Relaxed structures from a DFT study of the Σ33 (441)[1-10] symmetric tilt grain boundary in rock-salt TiN

They can include metastable forms and reference structures, such as a clean host or a free molecule. Learned potentials proposed many of the starting structures, and made any amorphous part.

One form of the boundary (76 N and 76 Ti atoms), relaxed in r2SCAN:
152
Lattice="2.9926 0 0 0 17.1912 0 0 0 28.8609" pbc="T T T"
N 2.244 7.557 0.215
Ti 0.748 16.156 0.175
Ti 2.244 5.476 0.581
N 0.748 14.073 0.552
N 2.244 3.376 0.89
Ti 0.748 11.98 0.906
Ti 2.244 1.288 1.255
N 0.748 9.893 1.312
Ti 0.748 7.809 1.676
N 2.244 16.422 1.658
Ti 2.244 14.358 2.013
N 0.748 5.732 2.05
Ti 0.748 3.623 2.367
N 2.244 12.234 2.356
N 0.748 1.551 2.733
Ti 2.244 10.128 2.803
N 2.244 8.084 3.203
Ti 0.748 16.702 3.151
Ti 2.244 6.04 3.519
N 0.748 14.615 3.48
N 2.244 3.874 3.787
Ti 0.748 12.502 3.814
Ti 2.244 1.755 4.284
N 0.748 10.421 4.266
N 2.244 16.957 4.717
Ti 0.748 8.356 4.762
Ti 2.244 14.929 4.933
N 0.748 6.271 4.986
Ti 0.748 4.036 5.22
N 2.244 12.768 5.192
N 0.748 2.043 5.606
Ti 2.244 10.63 5.655
Ti 0.748 0.116 6.319
Ti 2.244 6.579 6.447
N 2.244 8.712 6.377
N 2.244 4.397 6.546
N 0.748 15.109 6.451
Ti 0.748 13.087 6.562
Ti 0.748 4.492 7.867
N 2.244 12.993 7.883
N 0.748 6.514 7.978
Ti 2.244 15.175 7.982
N 2.244 0.116 8.052
Ti 0.748 8.712 8.11
Ti 2.244 2.035 8.774
N 0.748 10.639 8.823
N 2.244 4.172 9.237
Ti 0.748 12.631 9.209
N 0.748 14.866 9.443
Ti 2.244 6.333 9.496
N 2.244 8.362 9.712
Ti 0.748 16.952 9.667
Ti 2.244 10.35 10.145
N 0.748 1.825 10.164
Ti 0.748 3.907 10.615
N 2.244 12.47 10.642
N 0.748 6.019 10.949
Ti 2.244 14.635 10.91
N 2.244 16.68 11.226
Ti 0.748 8.106 11.278
Ti 2.244 1.532 11.626
N 0.748 10.146 11.696
N 2.244 3.639 12.074
Ti 0.748 12.219 12.062
Ti 2.244 5.762 12.416
N 0.748 14.328 12.379
N 2.244 7.826 12.771
Ti 0.748 16.405 12.753
N 0.748 1.297 13.117
Ti 2.244 9.884 13.174
Ti 0.748 3.384 13.523
N 2.244 11.972 13.539
Ti 2.244 14.072 13.848
N 0.748 5.478 13.877
N 2.244 16.153 14.215
Ti 0.748 7.561 14.254
Ti 2.244 1.035 14.605
N 0.748 9.634 14.645
N 2.244 3.118 14.983
Ti 0.748 11.715 15.012
Ti 2.244 5.211 15.336
N 0.748 13.815 15.321
N 2.244 7.298 15.742
Ti 0.748 15.903 15.685
N 0.748 0.769 16.089
Ti 2.244 9.382 16.107
Ti 0.748 2.833 16.444
N 2.244 11.459 16.481
N 0.748 4.957 16.786
Ti 2.244 13.568 16.798
Ti 0.748 7.063 17.234
N 2.244 15.64 17.164
Ti 2.244 0.49 17.582
N 0.748 9.107 17.633
N 2.244 2.576 17.91
Ti 0.748 11.152 17.949
Ti 2.244 4.689 18.245
N 0.748 13.317 18.217
N 2.244 6.77 18.696
Ti 0.748 15.436 18.714
N 0.748 0.234 19.148
Ti 2.244 8.835 19.192
Ti 0.748 2.262 19.364
N 2.244 10.92 19.416
N 0.748 4.423 19.623
Ti 2.244 13.156 19.65
N 2.244 15.148 20.037
Ti 0.748 6.561 20.085
Ti 2.244 17.075 20.75
N 0.748 8.479 20.807
N 2.244 2.082 20.882
Ti 0.748 10.612 20.877
Ti 2.244 4.104 20.992
N 0.748 12.794 20.977
N 0.748 4.198 22.313
Ti 2.244 12.699 22.298
Ti 0.748 2.016 22.412
N 2.244 10.677 22.408
Ti 2.244 8.479 22.54
N 0.748 17.075 22.483
Ti 0.748 15.156 23.205
N 2.244 6.552 23.253
Ti 2.244 4.56 23.64
N 0.748 13.019 23.667
N 2.244 2.325 23.874
Ti 0.748 10.858 23.926
Ti 2.244 0.239 24.097
N 0.748 8.829 24.142
Ti 0.748 6.841 24.576
N 2.244 15.366 24.594
Ti 2.244 13.285 25.045
N 0.748 4.721 25.073
Ti 0.748 2.556 25.34
N 2.244 11.172 25.38
N 0.748 0.512 25.657
Ti 2.244 9.085 25.708
N 2.244 7.045 26.126
Ti 0.748 15.659 26.056
Ti 2.244 4.973 26.492
N 0.748 13.552 26.504
N 2.244 2.864 26.809
Ti 0.748 11.429 26.846
Ti 2.244 0.786 27.183
N 0.748 9.365 27.201
N 2.244 15.894 27.548
Ti 0.748 7.307 27.605
N 0.748 5.219 27.969
Ti 2.244 13.807 27.954
Ti 0.748 3.12 28.278
N 2.244 11.713 28.307
N 0.748 1.038 28.645
Ti 2.244 9.631 28.685

One form of the boundary (76 N and 76 Ti atoms), relaxed in r2SCAN:
152
Lattice="2.9926 0 0 0 17.1912 0 0 0 28.8557" pbc="T T T"
N 0.748 5.571 0.243
Ti 2.244 14.181 0.272
Ti 0.748 3.466 0.59
N 2.244 12.078 0.574
Ti 2.244 9.989 0.946
N 0.748 1.385 0.97
N 2.244 7.925 1.347
Ti 0.748 16.518 1.385
Ti 2.244 5.856 1.706
N 0.748 14.445 1.747
N 2.244 3.718 2.02
Ti 0.748 12.336 2.053
N 0.748 10.248 2.42
Ti 2.244 1.604 2.506
Ti 0.748 8.196 2.839
N 2.244 16.81 2.948
N 0.748 6.11 3.155
Ti 2.244 14.788 3.23
Ti 0.748 3.902 3.47
N 2.244 12.573 3.46
N 0.748 1.909 3.82
Ti 2.244 10.424 3.981
N 2.244 8.454 4.41
Ti 0.748 0.038 4.576
Ti 2.244 6.444 4.59
N 0.748 15.018 4.694
N 2.244 4.268 4.802
Ti 0.748 12.705 4.874
N 0.748 10.729 5.289
Ti 0.748 4.533 6.117
N 0.748 6.562 6.12
Ti 0.748 8.754 6.054
N 2.244 0.148 6.248
N 2.244 13.047 6.194
Ti 2.244 15.18 6.161
Ti 2.244 2.114 6.95
N 2.244 4.29 7.473
Ti 0.748 12.987 7.523
Ti 2.244 6.521 7.645
N 0.748 14.981 7.693
N 2.244 8.64 7.752
Ti 0.748 17.053 7.887
N 0.748 1.938 8.364
Ti 2.244 10.542 8.491
Ti 0.748 4.033 8.832
N 2.244 12.653 8.907
N 0.748 6.174 9.109
Ti 2.244 14.782 9.206
Ti 0.748 8.265 9.365
N 2.244 16.828 9.457
Ti 2.244 1.68 9.838
N 0.748 10.319 9.869
N 2.244 3.791 10.283
Ti 0.748 12.392 10.301
Ti 2.244 5.935 10.589
N 0.748 14.501 10.646
N 2.244 7.984 10.916
Ti 0.748 16.589 10.991
N 0.748 1.461 11.344
Ti 2.244 10.029 11.328
Ti 0.748 3.538 11.73
N 2.244 12.131 11.763
N 0.748 5.634 12.059
Ti 2.244 14.246 12.105
Ti 0.748 7.707 12.441
N 2.244 16.323 12.454
Ti 2.244 1.199 12.843
N 0.748 9.79 12.813
N 2.244 3.278 13.212
Ti 0.748 11.877 13.216
Ti 2.244 5.371 13.531
N 0.748 13.976 13.56
N 2.244 7.454 13.903
Ti 0.748 16.069 13.924
N 0.748 0.941 14.327
Ti 2.244 9.531 14.294
Ti 0.748 3.01 14.7
N 2.244 11.62 14.67
N 0.748 5.113 15.001
Ti 2.244 13.726 15.018
Ti 0.748 7.202 15.374
N 2.244 15.806 15.398
Ti 2.244 0.674 15.813
N 0.748 9.266 15.775
Ti 0.748 11.335 16.134
N 2.244 2.746 16.175
N 0.748 13.473 16.447
Ti 2.244 4.856 16.48
N 2.244 6.943 16.848
Ti 0.748 15.588 16.934
Ti 2.244 8.995 17.267
N 0.748 0.381 17.376
N 2.244 11.081 17.583
Ti 0.748 2.403 17.658
N 0.748 4.618 17.887
Ti 2.244 13.289 17.897
N 2.244 15.282 18.248
Ti 0.748 6.767 18.409
N 0.748 8.737 18.838
Ti 0.748 10.747 19.018
Ti 2.244 17.154 19.004
N 2.244 2.173 19.122
N 0.748 12.923 19.23
Ti 2.244 4.486 19.301
N 2.244 6.462 19.717
Ti 2.244 8.437 20.482
N 2.244 10.629 20.548
Ti 2.244 12.658 20.545
Ti 0.748 2.011 20.589
N 0.748 4.144 20.622
N 0.748 17.043 20.676
Ti 0.748 15.077 21.378
N 0.748 12.902 21.901
Ti 2.244 4.204 21.951
N 2.244 2.21 22.121
Ti 0.748 10.67 22.073
N 0.748 8.552 22.179
Ti 2.244 0.138 22.315
N 2.244 15.253 22.792
Ti 0.748 6.65 22.919
N 0.748 4.538 23.335
Ti 2.244 13.158 23.26
N 2.244 11.017 23.536
Ti 0.748 2.409 23.634
Ti 2.244 8.926 23.793
N 0.748 0.363 23.885
N 2.244 6.872 24.297
Ti 0.748 15.511 24.266
Ti 2.244 4.799 24.728
N 0.748 13.4 24.711
Ti 0.748 11.257 25.017
N 2.244 2.691 25.074
N 0.748 9.208 25.344
Ti 2.244 0.602 25.419
Ti 0.748 7.162 25.756
N 2.244 15.731 25.772
N 0.748 5.06 26.191
Ti 2.244 13.653 26.158
Ti 0.748 2.945 26.533
N 2.244 11.557 26.487
N 0.748 0.868 26.882
Ti 2.244 9.485 26.869
N 2.244 7.401 27.24
Ti 0.748 15.992 27.271
Ti 2.244 5.314 27.644
N 0.748 13.914 27.64
N 2.244 3.215 27.988
Ti 0.748 11.82 27.958
N 0.748 9.738 28.331
Ti 2.244 1.122 28.352
Ti 0.748 7.66 28.722
N 2.244 16.25 28.755

One form of the boundary (74 N and 74 Ti atoms), relaxed in r2SCAN:
148
Lattice="2.9926 0 0 0 17.1912 0 0 0 28.1185" pbc="T T T"
N 2.244 7.532 0.147
Ti 0.748 16.113 0.245
Ti 2.244 5.469 0.463
N 0.748 14.028 0.655
N 2.244 3.359 0.802
Ti 0.748 11.929 1.014
Ti 2.244 1.259 1.223
N 0.748 9.878 1.368
Ti 0.748 7.818 1.647
N 2.244 16.37 1.704
N 0.748 5.715 1.923
Ti 2.244 14.267 2.114
Ti 0.748 3.608 2.247
N 2.244 12.196 2.499
N 0.748 1.516 2.682
Ti 2.244 10.141 2.891
N 2.244 8.091 3.168
Ti 0.748 16.658 3.178
Ti 2.244 6.027 3.394
N 2.244 3.863 3.643
N 0.748 14.539 3.562
Ti 0.748 12.415 4.07
Ti 2.244 1.768 4.189
N 0.748 10.42 4.473
Ti 0.748 8.383 4.712
N 2.244 16.94 4.665
N 0.748 6.249 4.833
Ti 2.244 14.733 5.026
Ti 0.748 4.046 5.051
N 2.244 12.712 5.367
N 0.748 2.065 5.515
Ti 0.748 0.159 6.142
Ti 2.244 10.753 6.123
Ti 2.244 6.475 6.264
N 2.244 8.595 6.25
N 0.748 15.161 6.347
N 2.244 4.364 6.369
Ti 0.748 4.441 7.676
Ti 2.244 15.296 7.704
N 2.244 0.126 7.836
N 0.748 6.45 7.76
Ti 0.748 8.61 7.801
N 0.748 10.776 7.907
Ti 2.244 2.063 8.545
Ti 0.748 12.715 8.642
N 2.244 4.174 9.033
N 0.748 14.868 9.077
Ti 2.244 6.317 9.244
N 2.244 8.386 9.351
Ti 0.748 16.987 9.453
Ti 2.244 10.432 9.566
N 0.748 1.848 9.921
N 2.244 12.518 10.032
Ti 0.748 3.918 10.391
Ti 2.244 14.608 10.483
N 0.748 6.04 10.687
Ti 0.748 8.159 10.893
N 2.244 16.689 10.922
N 0.748 10.194 11.158
Ti 2.244 1.571 11.365
Ti 0.748 12.23 11.515
N 2.244 3.667 11.831
N 0.748 14.339 11.956
Ti 2.244 5.804 12.146
N 2.244 7.868 12.404
Ti 0.748 16.431 12.403
Ti 2.244 9.919 12.708
N 0.748 1.328 12.833
N 2.244 11.996 13.021
Ti 0.748 3.424 13.266
Ti 2.244 14.07 13.42
N 0.748 5.508 13.61
N 2.244 16.177 13.84
Ti 0.748 7.594 13.916
N 0.748 9.66 14.206
Ti 2.244 1.078 14.304
Ti 0.748 11.722 14.523
N 2.244 3.163 14.715
N 0.748 13.832 14.861
Ti 2.244 5.262 15.074
Ti 0.748 15.932 15.282
N 2.244 7.313 15.428
Ti 2.244 9.373 15.706
N 0.748 0.821 15.764
N 2.244 11.476 15.983
Ti 0.748 2.925 16.173
Ti 2.244 13.583 16.306
N 0.748 4.995 16.559
N 2.244 15.676 16.741
Ti 0.748 7.05 16.95
Ti 2.244 0.533 17.238
N 0.748 9.1 17.227
Ti 0.748 11.164 17.453
N 2.244 2.652 17.621
N 0.748 13.329 17.702
Ti 2.244 4.776 18.129
Ti 0.748 15.423 18.249
N 2.244 6.771 18.532
N 0.748 0.251 18.724
Ti 2.244 8.808 18.771
N 2.244 10.942 18.892
Ti 0.748 2.458 19.086
Ti 2.244 13.145 19.11
N 0.748 4.479 19.427
N 2.244 15.126 19.575
Ti 0.748 6.438 20.183
Ti 2.244 17.032 20.202
N 0.748 8.596 20.31
Ti 0.748 10.716 20.324
N 2.244 2.03 20.406
N 0.748 12.827 20.428
Ti 2.244 12.75 21.736
Ti 0.748 1.895 21.763
N 2.244 10.741 21.819
Ti 2.244 8.582 21.86
N 0.748 17.065 21.895
N 2.244 6.415 21.966
Ti 0.748 15.128 22.604
Ti 2.244 4.476 22.701
N 2.244 2.323 23.137
N 0.748 13.018 23.092
Ti 0.748 10.874 23.303
N 0.748 8.806 23.41
Ti 2.244 0.205 23.513
Ti 0.748 6.76 23.625
N 2.244 15.343 23.981
N 0.748 4.673 24.091
Ti 2.244 13.273 24.45
Ti 0.748 2.583 24.543
N 2.244 11.151 24.746
N 0.748 0.502 24.982
Ti 2.244 9.033 24.952
N 2.244 6.997 25.217
Ti 0.748 15.62 25.424
Ti 2.244 4.961 25.574
N 0.748 13.524 25.89
N 2.244 2.852 26.015
Ti 0.748 11.387 26.205
Ti 2.244 0.761 26.462
N 0.748 9.323 26.464
Ti 0.748 7.273 26.767
N 2.244 15.864 26.892
N 0.748 5.195 27.081
Ti 2.244 13.767 27.325
Ti 0.748 3.121 27.48
N 2.244 11.684 27.669
N 0.748 1.015 27.899
Ti 2.244 9.597 27.975

The cleaved cell (76 N and 76 Ti atoms, net moment 0.9 μB), relaxed in r2SCAN:
152
Lattice="2.9926 0 0 0 17.1912 0 0 0 41.8609" pbc="T T F"
Ti 0.748 4.666 7.024
N 2.245 13.254 7.014
N 0.748 6.565 7.358
Ti 2.245 15.135 7.501
N 2.245 17.189 7.711
Ti 0.748 8.575 7.867
Ti 2.245 1.973 8.051
N 0.748 10.614 8.083
Ti 0.748 12.627 8.059
N 2.245 4.198 8.297
Ti 2.245 6.289 8.752
N 0.748 14.856 8.759
N 2.245 8.353 9.146
Ti 0.748 16.985 9.085
N 0.748 1.861 9.433
Ti 2.245 10.454 9.47
Ti 0.748 3.939 9.782
N 2.245 12.502 9.796
Ti 2.245 14.57 10.219
N 0.748 5.997 10.258
Ti 0.748 8.088 10.609
N 2.245 16.661 10.603
Ti 2.245 1.552 10.916
N 0.748 10.164 10.984
N 2.245 3.65 11.304
Ti 0.748 12.218 11.307
Ti 2.245 5.726 11.733
N 0.748 14.314 11.686
N 2.245 7.82 12.096
Ti 0.748 16.412 12.072
N 0.748 1.306 12.417
Ti 2.245 9.913 12.47
Ti 0.748 3.384 12.799
N 2.245 11.983 12.791
Ti 2.245 14.049 13.145
N 0.748 5.469 13.16
N 2.245 16.147 13.521
Ti 0.748 7.55 13.57
Ti 2.245 1.04 13.902
N 0.748 9.637 13.931
N 2.245 3.12 14.254
Ti 0.748 11.725 14.274
Ti 2.245 5.213 14.603
N 0.748 13.815 14.607
N 2.245 7.297 15.036
Ti 0.748 15.905 14.983
N 0.748 0.77 15.382
Ti 2.245 9.386 15.389
Ti 0.748 2.832 15.723
N 2.245 11.46 15.759
N 0.748 4.951 16.077
Ti 2.245 13.566 16.086
Ti 0.748 7.063 16.521
N 2.245 15.637 16.465
Ti 2.245 0.489 16.877
N 0.748 9.108 16.919
N 2.245 2.578 17.196
Ti 0.748 11.151 17.238
Ti 2.245 4.686 17.538
N 0.748 13.315 17.504
N 2.245 6.769 17.982
Ti 0.748 15.434 18.011
N 0.748 0.233 18.44
Ti 2.245 8.839 18.473
Ti 0.748 2.269 18.649
N 2.245 10.922 18.699
N 0.748 4.425 18.91
Ti 2.245 13.152 18.937
N 2.245 15.143 19.331
Ti 0.748 6.563 19.365
Ti 2.245 17.075 20.032
N 0.748 8.481 20.088
N 2.245 2.085 20.166
Ti 0.748 10.61 20.156
Ti 2.245 4.102 20.279
N 0.748 12.79 20.26
N 0.748 4.194 21.601
Ti 2.245 12.698 21.581
Ti 0.748 2.014 21.705
N 2.245 10.681 21.695
Ti 2.245 8.479 21.828
N 0.748 17.077 21.773
N 2.245 6.547 22.53
Ti 0.748 15.158 22.496
Ti 2.245 4.557 22.924
N 0.748 13.021 22.951
N 2.245 2.327 23.162
Ti 0.748 10.864 23.212
Ti 2.245 0.244 23.387
N 0.748 8.828 23.42
Ti 0.748 6.839 23.85
N 2.245 15.364 23.878
Ti 2.245 13.282 24.322
N 0.748 4.719 24.357
Ti 0.748 2.555 24.623
N 2.245 11.173 24.665
N 0.748 0.512 24.942
Ti 2.245 9.084 24.983
Ti 0.748 15.658 25.34
N 2.245 7.042 25.396
Ti 2.245 4.97 25.775
N 0.748 13.547 25.784
N 2.245 2.865 26.101
Ti 0.748 11.427 26.137
Ti 2.245 0.79 26.472
N 0.748 9.366 26.479
N 2.245 15.893 26.824
Ti 0.748 7.309 26.878
N 0.748 5.22 27.254
Ti 2.245 13.808 27.258
Ti 0.748 3.129 27.586
N 2.245 11.716 27.607
N 0.748 1.042 27.93
Ti 2.245 9.636 27.959
N 2.245 7.551 28.34
Ti 0.748 16.146 28.291
Ti 2.245 5.453 28.716
N 0.748 14.065 28.701
N 2.245 3.388 29.069
Ti 0.748 11.98 29.062
Ti 2.245 1.318 29.391
N 0.748 9.902 29.443
Ti 0.748 7.816 29.789
N 2.245 16.415 29.764
Ti 2.245 14.322 30.128
N 0.748 5.719 30.175
Ti 0.748 3.622 30.554
N 2.245 12.246 30.557
N 0.748 1.568 30.877
Ti 2.245 10.148 30.945
N 2.245 8.065 31.257
Ti 0.748 16.684 31.252
Ti 2.245 5.975 31.641
N 0.748 14.593 31.603
N 2.245 3.906 32.064
Ti 0.748 12.535 32.079
Ti 2.245 1.859 32.391
N 0.748 10.456 32.428
N 2.245 16.949 32.714
Ti 0.748 8.389 32.776
N 0.748 6.26 33.102
Ti 2.245 14.884 33.108
N 2.245 12.793 33.564
N 0.748 2.018 33.777
Ti 0.748 4.031 33.802
Ti 2.245 10.568 33.809
Ti 0.748 17.17 33.994
N 2.245 8.593 34.15
Ti 2.245 6.54 34.359
N 0.748 15.161 34.503
N 2.245 4.659 34.847
Ti 0.748 13.261 34.837

The cleaved cell (76 N and 76 Ti atoms, net moment 0.2 μB), relaxed in r2SCAN:
152
Lattice="2.9926 0 0 0 17.1912 0 0 0 41.8609" pbc="T T F"
Ti 0.748 4.671 6.686
N 0.748 6.571 7.029
Ti 2.245 15.31 7.047
N 2.245 0.024 7.364
Ti 0.748 8.604 7.534
Ti 2.245 2.005 7.73
N 0.748 10.645 7.733
N 2.245 4.206 7.963
Ti 0.748 12.608 8.079
N 0.748 14.856 8.317
Ti 2.245 6.294 8.411
N 2.245 8.354 8.814
Ti 0.748 16.966 8.761
N 0.748 1.864 9.105
Ti 2.245 10.433 9.126
Ti 0.748 3.954 9.448
N 2.245 12.521 9.461
Ti 2.245 14.62 9.799
N 0.748 6.011 9.924
Ti 0.748 8.107 10.278
N 2.245 16.679 10.258
Ti 2.245 1.575 10.587
N 0.748 10.166 10.663
Ti 0.748 12.236 10.95
N 2.245 3.66 10.968
N 0.748 14.334 11.319
Ti 2.245 5.73 11.399
Ti 0.748 16.419 11.735
N 2.245 7.827 11.762
N 0.748 1.315 12.079
Ti 2.245 9.917 12.155
Ti 0.748 3.392 12.468
N 2.245 11.997 12.453
N 0.748 5.479 12.828
Ti 2.245 14.071 12.811
Ti 0.748 7.562 13.236
N 2.245 16.158 13.177
Ti 2.245 1.049 13.56
N 0.748 9.649 13.597
N 2.245 3.131 13.922
Ti 0.748 11.736 13.948
Ti 2.245 5.222 14.268
N 0.748 13.827 14.263
Ti 0.748 15.915 14.635
N 2.245 7.306 14.703
N 0.748 0.781 15.047
Ti 2.245 9.397 15.04
Ti 0.748 2.843 15.389
N 2.245 11.473 15.419
N 0.748 4.963 15.742
Ti 2.245 13.584 15.737
N 2.245 15.65 16.123
Ti 0.748 7.076 16.19
Ti 2.245 0.496 16.55
N 0.748 9.121 16.583
N 2.245 2.588 16.861
Ti 0.748 11.159 16.901
Ti 2.245 4.697 17.205
N 0.748 13.326 17.162
N 2.245 6.779 17.646
Ti 0.748 15.443 17.671
N 0.748 0.245 18.105
Ti 2.245 8.846 18.145
Ti 0.748 2.282 18.315
N 2.245 10.93 18.362
N 0.748 4.436 18.577
Ti 2.245 13.169 18.598
Ti 0.748 6.572 19.025
N 2.245 15.153 18.996
Ti 2.245 17.088 19.68
N 2.245 2.1 19.834
N 0.748 8.489 19.751
Ti 0.748 10.619 19.817
Ti 2.245 4.117 19.949
N 0.748 12.8 19.918
Ti 2.245 12.707 21.243
N 0.748 4.207 21.272
Ti 0.748 2.026 21.374
N 2.245 10.686 21.355
N 0.748 17.091 21.439
Ti 2.245 8.483 21.482
Ti 0.748 15.173 22.15
N 2.245 6.554 22.206
Ti 2.245 4.558 22.598
N 0.748 13.03 22.609
N 2.245 2.339 22.832
Ti 0.748 10.864 22.872
Ti 2.245 0.257 23.058
N 0.748 8.834 23.089
Ti 0.748 6.848 23.519
N 2.245 15.376 23.536
N 0.748 4.729 24.032
Ti 2.245 13.29 23.979
Ti 0.748 2.567 24.295
N 2.245 11.18 24.319
N 0.748 0.524 24.611
Ti 2.245 9.094 24.66
Ti 0.748 15.669 25
N 2.245 7.048 25.071
N 0.748 13.557 25.439
Ti 2.245 4.977 25.454
N 2.245 2.875 25.778
Ti 0.748 11.433 25.787
Ti 2.245 0.803 26.144
N 0.748 9.371 26.145
N 2.245 15.906 26.485
Ti 0.748 7.315 26.552
N 0.748 5.23 26.935
Ti 2.245 13.822 26.903
N 2.245 11.72 27.249
Ti 0.748 3.14 27.268
N 0.748 1.053 27.605
Ti 2.245 9.635 27.62
N 2.245 7.559 28.02
Ti 0.748 16.156 27.954
N 0.748 14.075 28.342
Ti 2.245 5.465 28.4
Ti 0.748 11.984 28.707
N 2.245 3.396 28.755
Ti 2.245 1.323 29.07
N 0.748 9.908 29.109
N 2.245 16.426 29.432
Ti 0.748 7.83 29.475
Ti 2.245 14.341 29.771
N 0.748 5.729 29.862
Ti 0.748 3.628 30.245
N 2.245 12.252 30.172
N 0.748 1.572 30.559
Ti 2.245 10.152 30.615
Ti 0.748 16.686 30.923
N 2.245 8.086 30.953
N 0.748 14.597 31.245
Ti 2.245 6.001 31.326
Ti 0.748 12.527 31.644
N 2.245 3.908 31.752
Ti 2.245 1.842 32.083
N 0.748 10.466 32.099
N 2.245 16.93 32.405
Ti 0.748 8.433 32.501
N 0.748 6.284 32.789
Ti 2.245 14.86 32.827
N 2.245 12.845 32.964
N 0.748 2.005 33.465
Ti 0.748 4.019 33.471
Ti 2.245 10.699 33.588
Ti 0.748 17.138 33.685
N 2.245 8.626 33.814
Ti 2.245 6.535 34.052
N 0.748 15.092 34.152
N 2.245 4.664 34.519
Ti 0.748 12.969 34.556
N 2.245 11.913 35.175
